Relaxed point defects in ZnIn2SnO6 (R3)

Each is one defect in a periodic cell, named by the atoms that it adds and removes. Nearby atoms may have rearranged, and its site needn't be the most stable one. Unless it was free, the lattice is the bulk crystal's, which may come from another functional.

O in place of one Sn atom (In12O37Sn5Zn6, charge -6), loosely relaxed in r2SCAN:
60
Lattice="-2.6992 7.7919 -4.7756 -5.3984 6.2335 4.7756 5.3984 6.2335 4.7756" pbc="T T T"
O -3.575 9.262 -3.091
O -1.27 7.86 -3.022
Sn -2.755 10.928 -2.258
In -2.716 7.813 -1.503
O -1.638 6.146 -0.886
O -4.321 10.977 -0.888
O -1.916 9.647 -0.837
O 1.124 10.894 -0.801
O -1.937 12.336 -0.797
Zn 0.015 9.38 -0.159
Zn -5.358 9.483 -0.014
Zn 2.635 14.03 0.145
O -4.666 13.327 0.528
In -0.168 6.31 0.771
In -2.733 10.846 0.795
In 2.683 10.943 0.834
O -0.772 8.207 1.156
O -3.969 9.316 1.416
O -3.413 5.92 1.463
O -1.059 4.634 1.646
O 1.89 6.217 1.588
O 1.699 9.292 1.599
O -0.766 10.843 1.59
O -6.192 10.859 1.629
O 1.733 12.656 1.614
O -1.074 13.885 1.614
O -3.421 15.591 1.626
O 1.767 3.229 1.661
O -3.302 12.162 2.281
Sn -5.368 12.569 2.347
Sn 2.68 7.852 2.577
Sn -0.022 12.391 2.615
Sn -2.625 17.219 2.57
In 2.662 4.671 3.012
In -0.388 9.077 3.004
In -5.219 9.282 3.106
In -2.674 14.083 3.073
In -2.584 5.154 3.24
O -1.396 6.999 3.432
O -4.631 13.909 3.788
O 0.746 10.999 3.911
O 0.726 13.887 3.944
O 3.459 6.415 3.991
O 1.131 7.813 3.967
O 3.502 9.199 3.994
O -1.828 15.817 3.987
O -1.909 18.576 4.02
O -4.414 7.625 4.072
O -4.77 11.103 4.095
O -1.501 12.604 4.13
O -2.028 9.527 4.159
Zn -2.855 11.195 4.458
Zn -0.059 6.237 4.628
Zn 2.605 10.871 4.781
In -2.642 7.773 5.223
In 2.642 7.78 5.571
In 0.09 12.542 5.661
O 1.823 9.473 6.406
O -0.984 10.933 6.54
O -0.926 14.198 6.454

O in place of one Sn atom (In12O37Sn5Zn6, charge -5, atomic moments summing to 0.9 μB), loosely relaxed in r2SCAN:
60
Lattice="-2.6992 7.7919 -4.7756 -5.3984 6.2335 4.7756 5.3984 6.2335 4.7756" pbc="T T T"
O -3.529 9.219 -3.065
O -1.151 7.777 -2.986
Sn -2.757 10.918 -2.245
In -2.708 7.798 -1.489
O -4.326 10.976 -0.872
O -1.62 6.152 -0.802
O -1.895 9.637 -0.845
O 1.109 10.894 -0.766
O -1.956 12.326 -0.799
Zn 0.018 9.374 -0.139
Zn -5.367 9.477 0.003
O -4.649 13.698 0.083
Zn 2.636 14.003 0.122
In -2.744 10.84 0.809
In 2.688 10.928 0.847
In -0.182 6.311 0.913
O -0.866 8.269 1.18
O -3.45 5.937 1.418
O -3.978 9.33 1.432
O -1.088 4.491 1.519
O 1.895 6.199 1.641
O 1.664 9.29 1.64
O -0.788 10.888 1.584
O 1.768 12.657 1.64
O -1.06 13.923 1.639
O 1.776 3.281 1.665
O -6.194 10.877 1.657
O -3.462 15.583 1.673
O -3.462 12.404 1.976
Sn 2.678 7.845 2.605
Sn -0.022 12.43 2.603
Sn -5.4 12.502 2.552
Sn -2.664 17.202 2.584
O -1.057 6.834 2.916
In -0.297 9.174 3.003
In 2.661 4.682 3.105
In -2.638 5.044 3.093
In -5.214 9.274 3.121
In -2.688 14.074 3.097
O 0.742 11.013 3.897
O -4.614 13.891 3.921
O 3.462 6.427 4.022
O 1.138 7.848 4.038
O 3.502 9.197 3.986
O 0.713 13.88 3.959
O -1.843 15.812 4.019
O -1.944 18.568 4.009
O -4.435 7.647 4.127
O -1.994 9.395 4.146
O -4.665 11.125 4.071
O -1.57 12.512 4.074
Zn -0.027 6.282 4.568
Zn -2.789 11.051 4.731
Zn 2.599 10.861 4.76
In -2.726 7.819 5.354
In 2.676 7.809 5.614
In 0.039 12.526 5.636
O 1.805 9.49 6.447
O -0.943 14.191 6.448
O -1.043 10.909 6.515

O in place of one In atom (In11O37Sn6Zn6, charge -2, atomic moments summing to 0.9 μB), loosely relaxed in r2SCAN:
60
Lattice="-2.6992 7.7919 -4.7756 -5.3984 6.2335 4.7756 5.3984 6.2335 4.7756" pbc="T T T"
Zn -2.695 7.792 -4.493
O -3.465 9.329 -3.326
Sn -2.708 10.757 -2.176
O 0.759 7.633 -0.783
O -4.33 10.838 -0.767
O 1.1 10.793 -0.837
O -1.985 12.372 -0.787
O -1.501 6.056 -0.7
O -3.23 7.788 -0.699
O -1.826 9.707 -0.696
Zn -2.693 4.709 -0.001
Zn -0.062 9.287 -0.041
Zn -5.438 9.453 0.153
In -0.017 6.171 0.838
In 2.671 10.887 0.801
In -2.695 10.953 0.832
O -6.375 13.907 1.449
O 1.733 12.593 1.462
O 1.791 3.283 1.64
O -3.464 6.121 1.637
O 1.965 6.131 1.612
O -0.886 7.976 1.633
O 1.623 9.23 1.613
O -3.413 15.483 1.592
O -1.043 4.518 1.698
O -3.798 9.314 1.67
O -6.18 10.806 1.659
O -0.748 10.847 1.69
O -3.65 12.649 1.656
O -1.031 13.955 1.669
Sn -2.718 7.81 2.504
Sn 0.089 12.49 2.536
Sn 2.697 7.777 2.558
Sn -5.532 12.532 2.598
Sn -2.697 17.124 2.57
In -0.001 9.37 3.139
In -2.713 13.989 3.13
In 2.665 4.641 3.183
In -2.693 4.681 3.174
In -5.403 9.373 3.241
O 3.531 6.432 3.947
O -1.836 6.478 3.913
O -4.282 7.725 3.943
O 3.401 9.208 3.937
O 1.096 7.752 3.98
O -1.949 9.213 3.97
O -4.493 11.124 3.981
O 0.848 11.153 4
O -1.509 12.465 4.01
O -1.854 15.757 3.987
O -1.966 18.526 3.958
O 0.764 13.923 4.061
Zn -0.026 6.253 4.755
Zn -2.68 10.922 4.776
In -2.699 7.799 5.557
In 2.69 7.81 5.57
In -0.032 12.423 5.673
O 1.778 9.544 6.386
O -1.095 10.773 6.391
O -0.891 14.214 6.404

Zn in place of one O atom (In12O35Sn6Zn7, charge -4), loosely relaxed in r2SCAN:
60
Lattice="-2.6992 7.7919 -4.7756 -5.3984 6.2335 4.7756 5.3984 6.2335 4.7756" pbc="T T T"
Zn -2.666 7.742 -4.693
O -3.43 9.301 -3.091
Sn -2.66 10.933 -2.139
In -2.746 7.841 -1.524
O 0.675 7.914 -0.868
O -1.699 6.184 -0.825
O -4.305 10.859 -0.77
O -1.902 9.597 -0.749
O 1.133 10.896 -0.708
O -1.952 12.273 -0.7
Zn -2.709 4.709 0.029
Zn -0.098 9.403 0.067
In 0.171 6.188 0.608
In 2.601 10.877 0.862
In -2.868 10.943 1.041
O -3.735 8.896 1.248
O -3.715 13.092 1.278
O -6.262 10.753 1.449
O -3.422 6.035 1.572
O -0.823 7.896 1.587
O -0.674 10.785 1.58
O -1.068 13.92 1.618
O -6.585 13.969 1.584
O -3.453 15.66 1.598
O -1.003 4.579 1.651
O 1.641 9.214 1.71
O 1.761 12.66 1.652
O 1.923 3.2 1.815
O 1.973 6.105 1.911
Sn -5.479 12.476 2.377
Sn -2.675 7.747 2.461
Sn -0.045 12.449 2.579
Sn -2.687 17.166 2.624
Sn 2.694 7.794 2.683
In -2.806 14.008 3.065
In -2.676 4.666 3.156
In -0.016 9.318 3.154
In -5.42 9.26 3.321
In 2.703 4.705 3.411
Zn -3.834 11.091 3.509
O -1.829 6.449 3.841
O -4.218 7.513 3.934
O 0.665 13.897 3.918
O -1.893 15.738 3.941
O -1.932 9.116 3.959
O 0.802 11.098 4.008
O -1.568 12.476 4.021
O -1.931 18.53 4.002
O 3.583 6.472 4.143
O 1.094 7.741 4.076
O 3.341 9.184 4.087
Zn -0.009 6.244 4.676
Zn -0.063 15.608 4.85
Zn -2.525 10.847 5.296
In -2.675 7.725 5.535
In 0.037 12.561 5.593
In 2.694 7.797 5.711
O 1.802 9.537 6.454
O -1.005 10.921 6.533
O -0.931 14.184 6.516
